Relaxed structures from a DFT study of O on an outer site of N in free-standing monolayer WSi2N4

They can include metastable forms and reference structures, such as a clean host or a free molecule. Learned potentials proposed many of the starting structures, and made any amorphous part.

A slab (N143OSi72W36, charge -1), relaxed in HSE06:
252
Lattice="17.3367 0 0 -8.6683 15.014 0 0 0 23" pbc="T T F"
N 1.45 0.831 7.502
N 4.337 0.833 7.52
N 7.224 0.834 7.525
N 10.112 0.834 7.525
N 13 0.834 7.524
N 15.886 0.831 7.505
N 0 3.343 7.505
N 2.889 3.338 7.526
N 5.777 3.337 7.529
N 8.666 3.338 7.528
N 11.555 3.338 7.526
N 14.446 3.337 7.524
N -1.445 5.841 7.524
N 1.445 5.84 7.528
N 4.334 5.839 7.533
N 7.222 5.84 7.531
N 10.11 5.84 7.528
N 13.001 5.84 7.526
N -2.89 8.342 7.526
N 0.001 8.341 7.528
N 2.891 8.34 7.533
N 5.779 8.341 7.534
N 8.667 8.342 7.531
N 11.556 8.343 7.528
N -4.333 10.843 7.525
N -1.443 10.842 7.526
N 1.447 10.842 7.529
N 4.335 10.843 7.532
N 7.223 10.844 7.533
N 10.112 10.844 7.529
N -5.777 13.344 7.52
N -2.886 13.344 7.522
N 0.002 13.345 7.526
N 2.89 13.345 7.528
N 5.778 13.345 7.527
N 8.667 13.345 7.526
Si 0 1.668 7.99
Si 2.888 1.667 8.023
Si 5.778 1.667 8.025
Si 8.668 1.668 8.025
Si 11.559 1.668 8.026
Si 14.449 1.668 8.027
Si -1.444 4.17 8.027
Si 1.442 4.169 8.03
Si 4.331 4.17 8.032
Si 7.221 4.171 8.03
Si 10.112 4.171 8.027
Si 13.003 4.17 8.026
Si -2.889 6.672 8.026
Si 0 6.671 8.029
Si 2.887 6.671 8.033
Si 5.777 6.673 8.033
Si 8.666 6.674 8.03
Si 11.557 6.674 8.027
Si -4.334 9.176 8.026
Si -1.444 9.174 8.027
Si 1.445 9.174 8.03
Si 4.334 9.175 8.033
Si 7.223 9.177 8.033
Si 10.112 9.177 8.03
Si -5.779 11.679 8.025
Si -2.888 11.677 8.024
Si 0.002 11.677 8.027
Si 2.891 11.678 8.03
Si 5.78 11.68 8.033
Si 8.667 11.681 8.032
Si -7.223 14.182 8.023
Si -4.333 14.179 8.02
Si -1.444 14.179 8.024
Si 1.446 14.18 8.026
Si 4.336 14.181 8.028
Si 7.223 14.183 8.03
N 0.001 1.668 9.708
N 2.892 1.665 9.749
N -7.219 14.18 9.749
N 5.78 1.669 9.755
N 8.668 1.669 9.756
N 11.558 1.669 9.755
N 14.448 1.666 9.753
N -1.442 4.171 9.753
N 1.44 4.171 9.757
N 4.331 4.171 9.763
N 7.22 4.173 9.76
N 10.11 4.173 9.757
N 12.999 4.172 9.755
N -2.89 6.673 9.756
N 0 6.672 9.759
N 2.887 6.668 9.764
N 5.776 6.673 9.764
N 8.664 6.675 9.761
N 11.554 6.675 9.757
N -4.335 9.175 9.756
N -1.444 9.174 9.757
N 1.445 9.174 9.761
N 4.334 9.175 9.764
N 7.222 9.178 9.764
N 10.109 9.178 9.76
N -5.779 11.677 9.755
N -2.887 11.676 9.755
N 0.002 11.676 9.757
N 2.891 11.678 9.76
N 5.782 11.682 9.764
N 8.667 11.68 9.763
N -4.328 14.176 9.75
N -1.442 14.178 9.755
N 1.446 14.18 9.757
N 4.335 14.18 9.758
N 7.221 14.184 9.757
W 0.001 0.033 10.989
W 2.892 -0.001 10.987
W 5.781 -0.001 10.996
W 8.67 0 10.998
W 11.56 0.002 11
W 14.451 0.005 11.002
W -1.417 2.486 10.991
W 1.417 2.485 10.989
W 4.331 2.501 10.999
W 7.223 2.502 10.999
W 10.113 2.504 10.998
W 13.006 2.505 10.998
W -0.002 4.999 11.002
W 2.881 4.996 11.01
W 5.773 5.003 11.006
W 8.665 5.006 11.002
W 11.556 5.006 10.999
W 14.447 5.001 10.998
W -4.335 7.506 10.998
W -1.445 7.504 11
W 1.443 7.503 11.004
W 4.33 7.505 11.006
W 7.22 7.509 11.006
W 10.11 7.509 11.002
W -5.779 10.01 10.999
W -2.889 10.008 10.999
W 0.001 10.008 11.001
W 2.889 10.009 11.004
W 5.778 10.014 11.006
W 8.667 10.015 11.006
W -7.224 12.515 10.999
W -4.332 12.51 10.996
W -1.443 12.511 10.999
W 1.446 12.512 11.001
W 4.336 12.515 11.003
W 7.227 12.523 11.009
N 0.006 1.665 12.162
N 2.876 1.655 12.235
N 5.783 1.666 12.239
N 8.669 1.669 12.24
N 11.556 1.672 12.238
N 14.46 1.67 12.241
N -1.439 4.159 12.241
N 4.326 4.163 12.25
N 7.221 4.17 12.244
N 10.11 4.172 12.241
N 13 4.172 12.241
N -2.894 6.673 12.238
N -0.002 6.671 12.243
N 2.886 6.67 12.247
N 5.774 6.672 12.249
N 8.665 6.675 12.246
N 11.555 6.675 12.241
N -4.334 9.174 12.24
N -1.445 9.173 12.242
N 1.444 9.174 12.245
N 4.333 9.176 12.247
N 7.222 9.18 12.249
N 10.113 9.178 12.244
N -5.775 11.675 12.239
N -2.887 11.676 12.24
N 0.001 11.677 12.242
N 2.89 11.679 12.245
N 5.78 11.682 12.247
N 8.671 11.688 12.249
N -7.219 14.199 12.235
N -4.329 14.177 12.236
N -1.442 14.179 12.24
N 1.446 14.181 12.242
N 4.334 14.183 12.243
N 1.422 4.146 12.259
N 7.233 14.211 12.259
Si 2.911 1.648 13.943
Si -7.195 14.172 13.943
Si 5.79 1.664 13.97
Si 8.673 1.668 13.972
Si 11.56 1.67 13.969
Si 14.464 1.674 13.966
Si 1.393 4.117 13.996
Si -1.441 4.153 13.966
Si 4.314 4.154 13.982
Si 7.217 4.17 13.976
Si 10.11 4.172 13.973
Si 13.001 4.172 13.973
Si -2.89 6.67 13.97
Si -0.002 6.657 13.978
Si 2.877 6.657 13.978
Si 5.77 6.669 13.981
Si 8.664 6.676 13.977
Si 11.555 6.675 13.973
Si -4.332 9.171 13.972
Si -1.441 9.168 13.975
Si 1.446 9.169 13.977
Si 4.333 9.176 13.979
Si 7.223 9.185 13.981
Si 10.111 9.181 13.976
Si -5.77 11.67 13.97
Si -2.882 11.672 13.972
Si 0.006 11.674 13.975
Si 2.896 11.68 13.977
Si 5.786 11.697 13.978
Si 8.673 11.704 13.982
Si -4.321 14.172 13.967
Si -1.436 14.177 13.972
Si 1.453 14.181 13.974
Si 4.347 14.19 13.978
Si 7.244 14.251 13.996
O 1.642 0.72 14.489
N 4.356 0.827 14.462
N 7.233 0.831 14.471
N 10.114 0.835 14.471
N 12.997 0.844 14.461
N 2.868 3.297 14.48
N 5.774 3.332 14.474
N 8.665 3.337 14.471
N 11.552 3.34 14.47
N 14.437 3.342 14.473
N -1.456 5.839 14.461
N 1.44 5.818 14.469
N 4.326 5.826 14.478
N 7.219 5.838 14.476
N 10.109 5.841 14.473
N 12.997 5.842 14.47
N -2.89 8.34 14.471
N 0.002 8.334 14.473
N 2.89 8.334 14.475
N 5.779 8.341 14.477
N 8.667 8.345 14.476
N 11.555 8.344 14.472
N -4.327 10.837 14.471
N -1.439 10.838 14.472
N 1.45 10.841 14.473
N 4.341 10.847 14.475
N 7.23 10.857 14.477
N 10.115 10.851 14.473
N -5.761 13.33 14.461
N -2.878 13.339 14.47
N 0.008 13.343 14.472
N 2.897 13.348 14.473
N 5.794 13.36 14.469
N 8.692 13.385 14.479
N 15.839 0.857 14.597
N -0.045 3.37 14.596
Si -0.233 1.803 15.498

A slab (N143OSi72W36, charge -2, net moment 1 μB), relaxed in r2SCAN+rVV10:
252
Lattice="17.354 0 0 -8.677 15.029 0 0 0 23" pbc="T T F"
N 1.446 0.839 7.648
N 8.675 3.336 7.643
N 11.57 3.336 7.642
N -1.444 5.841 7.645
N 1.446 5.842 7.649
N 4.336 5.841 7.646
N 7.228 5.84 7.639
N 10.122 5.841 7.635
N 13.017 5.841 7.638
N -2.889 8.347 7.637
N 0.001 8.348 7.643
N 2.891 8.348 7.644
N 5.781 8.347 7.638
N 8.675 8.347 7.633
N 11.571 8.347 7.633
N -4.335 10.853 7.634
N -1.445 10.855 7.644
N 1.446 10.856 7.647
N 4.337 10.855 7.645
N 7.227 10.853 7.635
N 10.123 10.853 7.633
N -5.782 13.359 7.635
N -2.892 13.36 7.647
N 5.784 13.36 7.647
N 8.674 13.359 7.635
N 4.335 0.836 7.656
N 7.226 0.835 7.655
N 10.123 0.835 7.651
N 13.019 0.836 7.655
N 15.911 0.836 7.656
N 0.001 3.338 7.653
N 2.89 3.339 7.653
N 5.781 3.336 7.651
N 14.464 3.336 7.65
N -0.001 13.361 7.651
N 2.893 13.361 7.651
Si 10.122 4.171 8.146
Si -2.89 6.677 8.146
Si 5.782 6.677 8.147
Si 8.675 6.677 8.141
Si 11.57 6.677 8.141
Si -4.337 9.184 8.142
Si -1.445 9.184 8.149
Si 4.337 9.184 8.15
Si 7.228 9.184 8.142
Si 10.123 9.183 8.14
Si -5.783 11.689 8.142
Si 8.675 11.689 8.142
Si -7.231 14.194 8.145
Si 0.003 1.67 8.171
Si 2.889 1.67 8.171
Si 5.779 1.669 8.169
Si 8.674 1.668 8.157
Si 11.571 1.668 8.157
Si 14.467 1.669 8.169
Si -1.443 4.171 8.161
Si 1.446 4.172 8.167
Si 4.335 4.171 8.162
Si 7.227 4.17 8.151
Si 13.018 4.171 8.15
Si 0.001 6.677 8.154
Si 2.891 6.677 8.154
Si 1.446 9.184 8.152
Si -2.893 11.69 8.152
Si -0.001 11.69 8.155
Si 2.893 11.69 8.155
Si 5.785 11.69 8.152
Si -4.341 14.195 8.159
Si -1.449 14.195 8.161
Si 1.446 14.195 8.158
Si 4.341 14.195 8.161
Si 7.233 14.195 8.16
N 0.005 1.676 9.897
N 2.886 1.676 9.896
N 5.774 1.669 9.896
N 8.673 1.668 9.885
N 11.572 1.668 9.884
N 14.471 1.669 9.896
N -1.444 4.168 9.886
N 1.446 4.172 9.892
N 4.336 4.168 9.887
N 7.23 4.168 9.877
N 10.122 4.169 9.874
N 13.015 4.168 9.877
N -2.891 6.68 9.872
N 0.001 6.681 9.88
N 2.891 6.681 9.881
N 5.782 6.68 9.873
N 8.675 6.675 9.868
N 11.569 6.675 9.868
N -4.335 9.183 9.868
N -1.445 9.186 9.877
N 1.446 9.187 9.88
N 4.337 9.186 9.877
N 7.227 9.183 9.869
N 10.122 9.179 9.865
N -5.777 11.683 9.866
N -2.892 11.691 9.879
N 0 11.691 9.882
N 2.893 11.692 9.883
N 5.785 11.692 9.88
N 8.669 11.683 9.867
N -7.231 14.19 9.862
N -4.335 14.195 9.884
N -1.45 14.196 9.888
N 1.446 14.194 9.886
N 4.342 14.196 9.888
N 7.228 14.196 9.885
W 0.008 0.001 11.131
W 2.885 0.001 11.13
W 5.776 0 11.147
W 8.674 -0.001 11.138
W 11.572 0 11.138
W 14.47 0.001 11.147
W 7.224 2.502 11.14
W 10.123 2.502 11.132
W 13.021 2.502 11.139
W 0 5.009 11.136
W 2.892 5.009 11.137
W 5.785 5.009 11.126
W 8.676 5.006 11.124
W 11.568 5.007 11.123
W 14.459 5.009 11.124
W -4.339 7.513 11.12
W -1.446 7.515 11.128
W 1.446 7.515 11.133
W 4.338 7.515 11.129
W 7.23 7.513 11.121
W 10.122 7.511 11.117
W -2.894 10.02 11.127
W -0.001 10.021 11.132
W 2.893 10.021 11.132
W 5.786 10.02 11.128
W 8.676 10.016 11.119
W 11.57 10.015 11.118
W -4.343 12.527 11.134
W -1.449 12.525 11.135
W 1.446 12.525 11.136
W 4.342 12.526 11.136
W 7.235 12.527 11.135
W 10.123 12.513 11.106
W -1.431 2.501 11.16
W 1.446 2.5 11.165
W 4.322 2.501 11.16
N -7.23 14.151 12.318
N 0.03 1.652 12.438
N 2.863 1.651 12.435
N 5.778 1.668 12.405
N 8.677 1.67 12.385
N 11.568 1.671 12.385
N 14.467 1.669 12.404
N -1.462 4.19 12.373
N 1.445 4.188 12.388
N 4.352 4.189 12.375
N 7.234 4.178 12.378
N 10.122 4.175 12.376
N 13.011 4.178 12.378
N -2.898 6.682 12.373
N -0.002 6.684 12.382
N 2.894 6.684 12.383
N 5.789 6.682 12.374
N 8.678 6.678 12.37
N 11.567 6.678 12.369
N -4.341 9.179 12.371
N -1.448 9.186 12.379
N 1.446 9.187 12.383
N 4.34 9.186 12.38
N 7.232 9.18 12.372
N 10.123 9.176 12.366
N -5.79 11.677 12.372
N -2.896 11.687 12.381
N -0.001 11.689 12.384
N 2.893 11.69 12.385
N 5.788 11.688 12.381
N 8.683 11.679 12.373
N -4.353 14.199 12.394
N -1.448 14.193 12.389
N 1.446 14.194 12.388
N 4.34 14.194 12.389
N 7.246 14.201 12.394
Si 5.76 1.673 14.149
Si 8.671 1.667 14.118
Si 11.574 1.668 14.118
Si 14.483 1.675 14.148
Si 1.447 4.143 14.144
Si -1.443 4.177 14.107
Si 4.329 4.17 14.109
Si 7.227 4.175 14.112
Si 10.122 4.173 14.108
Si 13.016 4.176 14.111
Si -2.893 6.683 14.107
Si 0.002 6.674 14.119
Si 2.89 6.674 14.12
Si 5.783 6.682 14.109
Si 8.676 6.679 14.102
Si 11.569 6.679 14.102
Si -4.34 9.187 14.104
Si -1.449 9.189 14.113
Si 1.447 9.186 14.116
Si 4.342 9.19 14.114
Si 7.233 9.189 14.105
Si 10.123 9.182 14.099
Si -5.797 11.695 14.117
Si -2.908 11.703 14.117
Si -0.005 11.694 14.118
Si 2.898 11.694 14.118
Si 5.802 11.705 14.118
Si 8.693 11.702 14.119
Si -4.41 14.22 14.147
Si -1.468 14.197 14.126
Si 1.447 14.195 14.121
Si 4.362 14.198 14.126
Si 7.307 14.224 14.146
Si -7.215 14.362 14.054
Si 2.762 1.53 14.283
Si 0.113 1.557 14.286
N 7.233 0.838 14.62
N 10.123 0.837 14.618
N 13.012 0.839 14.62
N 8.678 3.342 14.611
N 11.566 3.342 14.611
N -0.038 3.372 14.574
N 2.924 3.36 14.574
N 5.793 3.354 14.615
N 14.451 3.356 14.614
N 7.234 5.848 14.606
N 10.122 5.844 14.604
N 13.011 5.849 14.605
N -1.457 5.859 14.607
N 1.446 5.852 14.616
N 4.346 5.856 14.608
N 8.677 8.344 14.601
N 11.568 8.344 14.6
N -2.896 8.352 14.607
N -0.002 8.355 14.613
N 2.895 8.355 14.613
N 5.788 8.352 14.608
N -4.34 10.843 14.604
N 7.236 10.848 14.605
N 10.124 10.83 14.603
N -1.452 10.86 14.613
N 1.447 10.859 14.616
N 4.346 10.861 14.613
N -5.804 13.32 14.628
N 8.707 13.332 14.626
N -2.912 13.366 14.61
N -0.004 13.362 14.618
N 2.898 13.363 14.618
N 5.809 13.369 14.61
N 4.361 0.842 14.704
N 15.884 0.846 14.703
O 1.434 1.609 15.367

A slab (N143OSi72W36, charge +1), relaxed in HSE06:
252
Lattice="17.3367 0 0 -8.6683 15.014 0 0 0 23" pbc="T T F"
N 1.444 0.834 8.027
N 4.336 0.834 8.03
N 7.225 0.835 8.038
N 10.113 0.835 8.039
N 13.001 0.835 8.037
N 15.89 0.834 8.03
N -0.001 3.339 8.03
N 2.89 3.339 8.03
N 5.78 3.337 8.037
N 8.669 3.337 8.041
N 11.557 3.337 8.041
N 14.446 3.337 8.037
N -1.446 5.84 8.037
N 1.444 5.841 8.033
N 4.335 5.84 8.037
N 7.224 5.839 8.04
N 10.113 5.839 8.041
N 13.002 5.839 8.041
N -2.89 8.341 8.039
N 0 8.342 8.037
N 2.889 8.342 8.036
N 5.779 8.341 8.039
N 8.668 8.341 8.04
N 11.557 8.341 8.041
N -4.334 10.842 8.038
N -1.444 10.843 8.037
N 1.445 10.844 8.036
N 4.333 10.843 8.036
N 7.223 10.842 8.037
N 10.113 10.842 8.037
N -5.778 13.344 8.03
N -2.888 13.345 8.033
N 0.001 13.346 8.037
N 2.888 13.346 8.037
N 5.776 13.345 8.033
N 8.667 13.344 8.03
Si -0.002 1.669 8.508
Si 2.891 1.669 8.508
Si 5.78 1.669 8.519
Si 8.669 1.669 8.525
Si 11.557 1.669 8.525
Si 14.445 1.669 8.519
Si -1.446 4.172 8.519
Si 1.444 4.173 8.512
Si 4.335 4.172 8.519
Si 7.225 4.171 8.526
Si 10.113 4.171 8.528
Si 13.001 4.171 8.526
Si -2.891 6.673 8.525
Si -0.001 6.675 8.521
Si 2.89 6.675 8.521
Si 5.78 6.673 8.525
Si 8.669 6.673 8.527
Si 11.557 6.673 8.528
Si -4.335 9.174 8.525
Si -1.445 9.175 8.524
Si 1.444 9.176 8.523
Si 4.334 9.175 8.524
Si 7.224 9.174 8.525
Si 10.113 9.174 8.526
Si -5.779 11.676 8.519
Si -2.888 11.677 8.521
Si 0 11.677 8.523
Si 2.889 11.677 8.523
Si 5.777 11.677 8.521
Si 8.668 11.676 8.519
Si -7.224 14.178 8.508
Si -4.332 14.179 8.513
Si -1.443 14.18 8.521
Si 1.445 14.18 8.524
Si 4.332 14.18 8.521
Si 7.221 14.179 8.512
N -0.003 1.67 10.248
N 2.892 1.67 10.248
N -7.224 14.177 10.248
N 5.778 1.67 10.259
N 8.668 1.669 10.263
N 11.558 1.669 10.263
N 14.447 1.67 10.259
N -1.446 4.17 10.259
N 1.444 4.173 10.251
N 4.335 4.17 10.259
N 7.223 4.17 10.264
N 10.113 4.171 10.265
N 13.003 4.17 10.264
N -2.89 6.672 10.263
N -0.001 6.673 10.259
N 2.89 6.673 10.259
N 5.779 6.672 10.263
N 8.668 6.673 10.265
N 11.557 6.673 10.265
N -4.336 9.175 10.263
N -1.446 9.175 10.261
N 1.445 9.175 10.26
N 4.335 9.175 10.261
N 7.225 9.175 10.263
N 10.113 9.176 10.264
N -5.781 11.677 10.259
N -2.89 11.677 10.259
N 0 11.678 10.26
N 2.889 11.678 10.26
N 5.779 11.677 10.259
N 8.67 11.677 10.259
N -4.332 14.179 10.251
N -1.445 14.18 10.259
N 1.444 14.181 10.261
N 4.333 14.18 10.259
N 7.221 14.179 10.251
W 2.892 -0.001 11.482
W 5.78 0 11.498
W 8.668 0 11.503
W 11.557 0 11.502
W 14.446 0 11.498
W 17.333 -0.001 11.482
W -1.446 2.503 11.498
W 1.444 2.506 11.482
W 4.335 2.503 11.498
W 7.223 2.502 11.505
W 10.113 2.502 11.506
W 13.002 2.502 11.505
W -2.889 5.005 11.505
W -0.001 5.006 11.498
W 2.89 5.006 11.497
W 5.778 5.005 11.504
W 8.668 5.005 11.507
W 11.558 5.005 11.507
W -4.334 7.507 11.506
W -1.445 7.507 11.502
W 1.445 7.508 11.501
W 4.334 7.507 11.502
W 7.223 7.507 11.505
W 10.113 7.507 11.507
W -5.779 10.01 11.505
W -2.89 10.009 11.503
W 0 10.01 11.502
W 2.889 10.009 11.501
W 5.779 10.009 11.502
W 8.668 10.01 11.504
W -7.224 12.511 11.498
W -4.334 12.511 11.498
W -1.445 12.512 11.501
W 1.444 12.512 11.502
W 4.334 12.512 11.501
W 7.223 12.511 11.497
N 0.019 1.657 12.731
N 2.87 1.657 12.731
N 5.773 1.665 12.746
N 8.667 1.667 12.747
N 11.559 1.667 12.747
N 14.452 1.665 12.745
N -1.44 4.168 12.745
N 1.444 4.166 12.736
N 4.329 4.168 12.745
N 7.221 4.169 12.748
N 10.113 4.17 12.749
N 13.005 4.169 12.748
N -2.888 6.672 12.747
N 0.001 6.671 12.743
N 2.889 6.671 12.743
N 5.777 6.672 12.747
N 8.668 6.673 12.749
N 11.558 6.673 12.749
N -4.334 9.177 12.747
N -1.445 9.175 12.744
N 1.445 9.175 12.743
N 4.334 9.175 12.744
N 7.223 9.177 12.747
N 10.113 9.178 12.748
N -5.779 11.684 12.746
N -2.891 11.679 12.743
N -0.001 11.678 12.743
N 2.89 11.678 12.743
N 5.78 11.679 12.743
N 8.668 11.684 12.745
N -7.224 14.203 12.731
N -4.339 14.183 12.736
N -1.447 14.18 12.743
N 1.444 14.18 12.744
N 4.336 14.18 12.743
N 7.228 14.183 12.736
Si -0.059 1.702 14.423
Si 2.947 1.702 14.423
Si -7.224 14.113 14.423
Si 5.789 1.672 14.478
Si 8.67 1.669 14.481
Si 11.556 1.669 14.481
Si 14.437 1.672 14.478
Si -1.453 4.178 14.477
Si 1.445 4.181 14.462
Si 4.342 4.178 14.477
Si 7.226 4.173 14.482
Si 10.113 4.171 14.484
Si 12.999 4.173 14.482
Si -2.891 6.675 14.481
Si -0.001 6.677 14.476
Si 2.89 6.676 14.476
Si 5.78 6.674 14.481
Si 8.668 6.673 14.484
Si 11.557 6.673 14.484
Si -4.334 9.174 14.481
Si -1.444 9.176 14.479
Si 1.445 9.176 14.478
Si 4.334 9.176 14.479
Si 7.223 9.174 14.481
Si 10.113 9.172 14.482
Si -5.777 11.667 14.478
Si -2.887 11.676 14.476
Si 0.001 11.677 14.478
Si 2.888 11.677 14.478
Si 5.776 11.676 14.476
Si 8.666 11.667 14.477
Si -4.326 14.175 14.462
Si -1.442 14.179 14.476
Si 1.444 14.179 14.479
Si 4.331 14.179 14.476
Si 7.215 14.175 14.462
O 1.444 0.835 14.892
N 4.319 0.833 14.968
N 7.221 0.833 14.971
N 10.113 0.833 14.971
N 13.005 0.833 14.971
N 15.907 0.832 14.967
N 0.009 3.325 14.967
N 2.88 3.324 14.967
N 5.776 3.335 14.972
N 8.667 3.336 14.973
N 11.558 3.336 14.973
N 14.45 3.335 14.972
N -1.442 5.837 14.971
N 1.445 5.835 14.965
N 4.331 5.837 14.971
N 7.222 5.839 14.972
N 10.113 5.839 14.973
N 13.003 5.839 14.973
N -2.889 8.342 14.971
N 0 8.341 14.968
N 2.889 8.341 14.968
N 5.778 8.342 14.97
N 8.668 8.342 14.972
N 11.558 8.343 14.973
N -4.334 10.847 14.971
N -1.445 10.844 14.968
N 1.445 10.844 14.968
N 4.334 10.844 14.968
N 7.223 10.847 14.971
N 10.113 10.847 14.972
N -2.893 13.348 14.966
N -0.001 13.346 14.968
N 2.89 13.346 14.968
N 5.782 13.348 14.965
N -5.785 13.36 14.968
N 8.674 13.36 14.967

A slab (N143OSi72W36, net moment 1 μB), relaxed in HSE06:
252
Lattice="17.3367 0 0 -8.6683 15.014 0 0 0 23" pbc="T T F"
N 1.444 0.834 7.945
N 4.33 0.834 7.945
N 7.22 0.835 7.941
N 10.113 0.835 7.938
N 13.006 0.835 7.941
N 15.895 0.834 7.945
N 0.001 3.334 7.944
N 2.887 3.334 7.944
N 5.776 3.334 7.938
N 8.667 3.333 7.933
N 11.559 3.333 7.933
N 14.45 3.334 7.938
N -1.442 5.835 7.935
N 1.444 5.836 7.937
N 4.331 5.835 7.934
N 7.221 5.835 7.928
N 10.113 5.834 7.926
N 13.005 5.835 7.928
N -2.887 8.339 7.927
N 0.001 8.34 7.933
N 2.888 8.34 7.933
N 5.776 8.339 7.927
N 8.666 8.337 7.923
N 11.559 8.337 7.923
N -4.333 10.842 7.926
N -1.445 10.844 7.933
N 1.444 10.845 7.935
N 4.333 10.844 7.933
N 7.221 10.842 7.926
N 10.113 10.841 7.924
N -5.779 13.345 7.934
N -2.892 13.347 7.938
N -0.001 13.348 7.938
N 2.89 13.348 7.938
N 5.781 13.347 7.938
N 8.668 13.345 7.934
Si 0.001 1.667 8.443
Si 2.887 1.667 8.443
Si 5.775 1.668 8.436
Si 8.667 1.667 8.431
Si 11.559 1.667 8.431
Si 14.45 1.668 8.437
Si -1.443 4.168 8.433
Si 1.444 4.17 8.436
Si 4.332 4.168 8.433
Si 7.222 4.168 8.425
Si 10.113 4.167 8.423
Si 13.004 4.167 8.426
Si -2.888 6.671 8.422
Si 0 6.672 8.428
Si 2.888 6.672 8.428
Si 5.777 6.671 8.422
Si 8.667 6.669 8.417
Si 11.558 6.669 8.417
Si -4.333 9.173 8.417
Si -1.444 9.175 8.424
Si 1.444 9.176 8.427
Si 4.333 9.175 8.424
Si 7.222 9.173 8.417
Si 10.113 9.171 8.415
Si -5.779 11.675 8.419
Si -2.89 11.677 8.426
Si -0.001 11.679 8.429
Si 2.89 11.679 8.429
Si 5.779 11.677 8.426
Si 8.667 11.675 8.419
Si -7.224 14.178 8.429
Si -4.337 14.179 8.434
Si -1.447 14.18 8.433
Si 1.444 14.181 8.431
Si 4.336 14.18 8.433
Si 7.226 14.179 8.434
N 10.113 9.167 10.147
N 0.004 1.669 10.178
N 2.885 1.669 10.178
N 5.77 1.668 10.171
N 8.665 1.666 10.165
N 11.56 1.666 10.165
N 14.455 1.668 10.171
N -1.443 4.167 10.167
N 1.444 4.172 10.17
N 4.332 4.167 10.166
N 7.222 4.165 10.159
N 10.113 4.164 10.157
N 13.004 4.165 10.159
N -2.888 6.672 10.155
N 0 6.675 10.161
N 2.889 6.675 10.161
N 5.777 6.672 10.154
N 8.668 6.666 10.15
N 11.558 6.666 10.15
N -4.332 9.171 10.15
N -1.445 9.177 10.158
N 1.444 9.178 10.16
N 4.334 9.177 10.158
N 7.221 9.171 10.15
N -5.777 11.671 10.152
N -2.891 11.679 10.16
N -0.001 11.681 10.162
N 2.89 11.681 10.162
N 5.78 11.679 10.16
N 8.665 11.671 10.152
N -7.224 14.176 10.162
N -4.34 14.182 10.168
N -1.45 14.182 10.166
N 1.444 14.181 10.165
N 4.339 14.182 10.166
N 7.228 14.181 10.168
W 5.773 0 11.412
W 8.666 0 11.407
W 11.56 0 11.407
W 14.453 0 11.412
W -1.44 2.503 11.419
W 1.444 2.507 11.42
W 4.329 2.503 11.419
W 7.22 2.5 11.408
W 10.113 2.499 11.405
W 13.006 2.5 11.408
W -0.001 5.01 11.408
W 2.89 5.01 11.408
W 5.781 5.005 11.399
W 8.668 5 11.397
W 11.557 5 11.397
W 14.445 5.005 11.399
W -1.446 7.51 11.4
W 1.444 7.511 11.403
W 4.335 7.51 11.4
W 7.224 7.503 11.392
W 10.113 7.499 11.39
W 13.001 7.503 11.392
W -2.891 10.009 11.398
W -0.001 10.012 11.402
W 2.89 10.012 11.402
W 5.78 10.009 11.398
W 8.668 9.999 11.39
W 11.557 9.999 11.39
W -4.337 12.509 11.403
W -1.448 12.513 11.405
W 1.444 12.513 11.405
W 4.337 12.513 11.405
W 7.226 12.509 11.403
W 10.113 12.496 11.389
W -8.663 15.009 11.414
W -5.784 15.009 11.414
N 8.666 1.667 12.649
N 11.559 1.667 12.649
N -1.454 4.184 12.644
N 4.343 4.184 12.644
N 7.225 4.171 12.643
N 10.113 4.168 12.642
N 13.001 4.171 12.643
N -2.895 6.676 12.638
N -0.003 6.681 12.646
N 2.892 6.681 12.646
N 5.784 6.676 12.638
N 8.669 6.668 12.634
N 11.556 6.668 12.634
N -4.337 9.168 12.634
N -1.448 9.179 12.642
N 1.444 9.181 12.644
N 4.337 9.179 12.642
N 7.225 9.168 12.634
N 10.113 9.163 12.631
N -5.781 11.658 12.635
N -2.894 11.676 12.644
N -0.002 11.68 12.645
N 2.891 11.68 12.645
N 5.782 11.676 12.645
N 8.67 11.658 12.635
N -7.224 14.149 12.633
N -1.448 14.18 12.649
N 1.444 14.18 12.648
N 4.337 14.18 12.649
N 0.023 1.665 12.68
N 2.866 1.665 12.679
N 5.772 1.668 12.657
N 14.453 1.668 12.657
N 1.444 4.184 12.655
N -4.343 14.178 12.654
N 7.232 14.178 12.654
Si 5.765 1.675 14.392
Si 8.664 1.668 14.383
Si 11.561 1.668 14.383
Si 14.46 1.675 14.392
Si -0.009 1.763 14.407
Si 2.899 1.765 14.406
Si -1.467 4.217 14.376
Si 1.444 4.217 14.392
Si 4.356 4.218 14.375
Si 7.227 4.172 14.377
Si 10.113 4.167 14.375
Si 12.999 4.172 14.377
Si -2.898 6.687 14.371
Si -0.005 6.698 14.38
Si 2.893 6.698 14.38
Si 5.787 6.687 14.371
Si 8.669 6.666 14.368
Si 11.556 6.666 14.368
Si -4.332 9.164 14.368
Si -1.448 9.187 14.376
Si 1.444 9.191 14.378
Si 4.337 9.187 14.376
Si 7.221 9.163 14.367
Si 10.113 9.155 14.364
Si -5.769 11.631 14.369
Si 8.658 11.63 14.369
Si -2.895 11.682 14.379
Si -0.002 11.687 14.379
Si 2.891 11.687 14.379
Si 5.784 11.682 14.379
Si -7.225 14.053 14.363
Si -4.358 14.18 14.389
Si -1.453 14.184 14.384
Si 1.444 14.184 14.382
Si 4.342 14.184 14.384
Si 7.247 14.18 14.389
N 4.301 0.848 14.891
N 7.214 0.839 14.878
N 10.113 0.837 14.875
N 13.012 0.839 14.879
N 15.925 0.848 14.892
N 5.78 3.348 14.874
N 8.668 3.337 14.872
N 11.557 3.337 14.872
N 14.445 3.348 14.874
N -0.032 3.428 14.875
N 2.921 3.429 14.875
N 7.225 5.841 14.865
N 10.113 5.835 14.864
N 13.001 5.841 14.865
N -1.456 5.875 14.872
N 1.444 5.881 14.878
N 4.345 5.875 14.871
N -2.89 8.347 14.867
N 5.778 8.347 14.867
N 8.667 8.33 14.86
N 11.559 8.33 14.86
N -0.002 8.363 14.872
N 2.891 8.363 14.872
N -4.324 10.819 14.867
N 7.212 10.819 14.867
N 10.113 10.814 14.861
N -1.447 10.854 14.871
N 1.444 10.857 14.872
N 4.336 10.854 14.871
N -5.754 13.273 14.882
N 8.642 13.272 14.883
N -2.9 13.353 14.874
N -0.004 13.353 14.874
N 2.892 13.353 14.874
N 5.788 13.353 14.874
O 1.446 1.343 15.077
